Relaxed crystal structures

Hg2Sn2SbP3 (C2), relaxed in r2SCAN+rVV10:
{"group": "C2", "cell": {"a": 13.406, "b": 6.029, "c": 6.065, "beta": 117.45}, "sites": [["Hg", "4c", 0.1359, 0.982, 0.914], ["Sn", "4c", 0.1287, 0.5139, 0.3681], ["P", "2a", 0, 0.7475, 0], ["P", "4c", 0.2487, 0.7569, 0.7413], ["Sb", "2b", 0, 0.2372, 0.5]]}
